Relaxed crystal structures

Ti3SnO8 (Immm), relaxed in B3LYP:
{"group": "Immm", "cell": {"a": 6.053, "b": 6.599, "c": 6.607}, "sites": [["Ti", "2a", 0, 0, 0], ["Ti", "4f", 0.2511, 0.5, 0], ["Sn", "2b", 0, 0.5, 0.5], ["O", "4i", 0, 0, 0.3083], ["O", "4j", 0.5, 0, 0.3114], ["O", "8n", 0.2378, 0.1991, 0]]}

Hg3SnO2F6 (R-3m), relaxed in B3LYP:
{"group": "R-3m", "cell": {"a": 7.361, "c": 12.492}, "sites": [["Sn", "3a", 0, 0, 0], ["Hg", "9e", 0.5, 0, 0], ["O", "6c", 0, 0, 0.3244], ["F", "18h", 0.1261, 0.8739, 0.0923]]}

Hg3SnF6 (C2/m), relaxed in B3LYP:
{"group": "C2/m", "cell": {"a": 8.56, "b": 7.958, "c": 7.202, "beta": 118.43}, "sites": [["Sn", "2a", 0, 0, 0], ["Hg", "2d", 0.5, 0, 0.5], ["Hg", "4i", 0.6978, 0, 0.3114], ["F", "4i", 0.9233, 0, 0.2266], ["F", "8j", 0.822, 0.1733, 0.838]]}

Ti3SnO8 (P2/m), relaxed in B3LYP:
{"group": "P2/m", "cell": {"a": 4.886, "b": 3.045, "c": 9.783, "beta": 91.25}, "sites": [["Ti", "1a", 0, 0, 0], ["Ti", "2n", 0.9858, 0.5, 0.2651], ["Sn", "1g", 0.5, 0, 0.5], ["O", "2n", 0.185, 0.5, 0.0929], ["O", "2m", 0.8045, 0, 0.1719], ["O", "2m", 0.1854, 0, 0.3506], ["O", "2n", 0.6951, 0.5, 0.4018]]}

Ti3SnO8 (C2/m), relaxed in B3LYP:
{"group": "C2/m", "cell": {"a": 15.813, "b": 3.786, "c": 12.673, "beta": 119.89}, "sites": [["Sn", "4i", 0.1039, 0, 0.9966], ["Ti", "4i", 0.7824, 0, 0.1969], ["Ti", "4i", 0.1449, 0, 0.2837], ["Ti", "4i", 0.8175, 0, 0.4575], ["O", "4i", 0.6439, 0, 0.039], ["O", "4i", 0.238, 0, 0.1811], ["O", "4i", 0.6839, 0, 0.2953], ["O", "4i", 0.2774, 0, 0.4461], ["O", "4i", 0.0432, 0, 0.1188], ["O", "4i", 0.8553, 0, 0.1309], ["O", "4i", 0.8714, 0, 0.3656], ["O", "4i", 0.0902, 0, 0.3751]]}

Ti3SnO8 (C2/m), relaxed in B3LYP:
{"group": "C2/m", "cell": {"a": 15.302, "b": 3.058, "c": 17.306, "beta": 127.6}, "sites": [["Sn", "4i", 0.3536, 0, 0.0147], ["Ti", "4i", 0.8692, 0, 0.8301], ["Ti", "4i", 0.1919, 0, 0.6366], ["Ti", "4i", 0.8522, 0, 0.6001], ["O", "4i", 0.8638, 0, 0.9403], ["O", "4i", 0.4752, 0, 0.8814], ["O", "4i", 0.2674, 0, 0.7768], ["O", "4i", 0.8256, 0, 0.697], ["O", "4i", 0.2195, 0, 0.5406], ["O", "4i", 0.6115, 0, 0.6023], ["O", "4i", 0.4332, 0, 0.636], ["O", "4i", 0.8262, 0, 0.0759]]}

TiO2 (Pmmn), relaxed in B3LYP:
{"group": "Pmmn", "origin": 2, "cell": {"a": 3.728, "b": 3.023, "c": 6.869}, "sites": [["Ti", "2a", 0.25, 0.25, 0.1627], ["O", "2b", 0.25, 0.75, 0.3095], ["O", "2b", 0.25, 0.75, 0.9264]]}

Ti2SnO6 (C2/m), relaxed in B3LYP:
{"group": "C2/m", "cell": {"a": 14.378, "b": 3.064, "c": 4.874, "beta": 90.5}, "sites": [["Ti", "4i", 0.3405, 0, 0.4914], ["Sn", "2a", 0, 0, 0], ["O", "4i", 0.1017, 0, 0.3091], ["O", "4i", 0.2224, 0, 0.6853], ["O", "4i", 0.4333, 0, 0.1977]]}

Ti3SnO8 (Pm), relaxed in B3LYP:
{"group": "Pm", "cell": {"a": 4.984, "b": 3.035, "c": 9.731, "beta": 91.21}, "sites": [["Sn", "1a", 0.94, 0, 0.137], ["Ti", "1b", 0.068, 0.5, 0.853], ["Ti", "1b", 0.4467, 0.5, 0.3682], ["Ti", "1a", 0.5585, 0, 0.6384], ["O", "1a", 0.6432, 0, 0.2779], ["O", "1b", 0.3478, 0.5, 0.726], ["O", "1b", 0.1557, 0.5, 0.2327], ["O", "1a", 0.8493, 0, 0.7618], ["O", "1a", 0.2006, 0, 0.9528], ["O", "1b", 0.8001, 0.5, 0.0193], ["O", "1b", 0.6894, 0.5, 0.5374], ["O", "1a", 0.3062, 0, 0.4644]]}

Hg3AlSn2F9 (C2/m), relaxed in B3LYP:
{"group": "C2/m", "cell": {"a": 13.605, "b": 6.938, "c": 8.955, "beta": 125.88}, "sites": [["Al", "2a", 0, 0, 0], ["Hg", "2d", 0.5, 0, 0.5], ["Hg", "4i", 0.2774, 0, 0.4083], ["Sn", "4i", 0.3322, 0, 0.9533], ["F", "4i", 0.0755, 0, 0.2482], ["F", "8j", 0.1108, 0.1812, 0.0346], ["F", "4i", 0.2534, 0, 0.6781], ["F", "2b", 0.5, 0, 0]]}

Ti9Sn4O26 (C2/m), relaxed in B3LYP:
{"group": "C2/m", "cell": {"a": 62.695, "b": 3.058, "c": 4.878, "beta": 90.78}, "sites": [["Ti", "2a", 0, 0, 0], ["Ti", "4i", 0.5413, 0, 0.9827], ["Ti", "4i", 0.6145, 0, 0.0039], ["Ti", "4i", 0.1561, 0, 0.9869], ["Ti", "4i", 0.2292, 0, 0.0086], ["Sn", "4i", 0.0779, 0, 0.4931], ["Sn", "4i", 0.6926, 0, 0.4977], ["O", "4i", 0.5144, 0, 0.1838], ["O", "4i", 0.0268, 0, 0.8026], ["O", "4i", 0.0546, 0, 0.1807], ["O", "4i", 0.5626, 0, 0.6896], ["O", "4i", 0.1012, 0, 0.8035], ["O", "4i", 0.5932, 0, 0.2962], ["O", "4i", 0.129, 0, 0.1807], ["O", "4i", 0.6416, 0, 0.8101], ["O", "4i", 0.6693, 0, 0.1873], ["O", "4i", 0.1773, 0, 0.6945], ["O", "4i", 0.7159, 0, 0.8083], ["O", "4i", 0.2079, 0, 0.301], ["O", "4i", 0.7437, 0, 0.1853]]}

Ti9Sn4O26 (P42/mnm), relaxed in B3LYP:
{"group": "P4_2/mnm", "cell": {"a": 4.675, "c": 39.618}, "sites": [["Ti", "2a", 0, 0, 0], ["Ti", "4e", 0, 0, 0.0743], ["Ti", "4e", 0, 0, 0.1484], ["Ti", "4e", 0, 0, 0.3888], ["Ti", "4e", 0, 0, 0.4629], ["Sn", "4e", 0, 0, 0.229], ["Sn", "4e", 0, 0, 0.3116], ["O", "4f", 0.3064, 0.3064, 0], ["O", "8j", 0.3066, 0.3066, 0.0742], ["O", "8j", 0.3011, 0.3011, 0.1477], ["O", "8j", 0.3064, 0.3064, 0.2295], ["O", "8j", 0.3095, 0.3095, 0.3127], ["O", "8j", 0.3067, 0.3067, 0.3885], ["O", "8j", 0.3065, 0.3065, 0.4628]]}

Ti9Sn4O26 (I41/amd), relaxed in B3LYP:
{"group": "I4_1/amd", "origin": 1, "cell": {"a": 3.833, "c": 130.883}, "sites": [["Ti", "4a", 0, 0, 0], ["Ti", "8e", 0, 0, 0.0761], ["Ti", "8e", 0, 0, 0.2319], ["Ti", "8e", 0, 0, 0.308], ["Ti", "8e", 0, 0, 0.384], ["Sn", "8e", 0, 0, 0.154], ["Sn", "8e", 0, 0, 0.4619], ["O", "8e", 0, 0, 0.0151], ["O", "8e", 0, 0, 0.0611], ["O", "8e", 0, 0, 0.0915], ["O", "8e", 0, 0, 0.1375], ["O", "8e", 0, 0, 0.1705], ["O", "8e", 0, 0, 0.2165], ["O", "8e", 0, 0, 0.2469], ["O", "8e", 0, 0, 0.2926], ["O", "8e", 0, 0, 0.323], ["O", "8e", 0, 0, 0.3691], ["O", "8e", 0, 0, 0.3994], ["O", "8e", 0, 0, 0.4454], ["O", "8e", 0, 0, 0.4784]]}
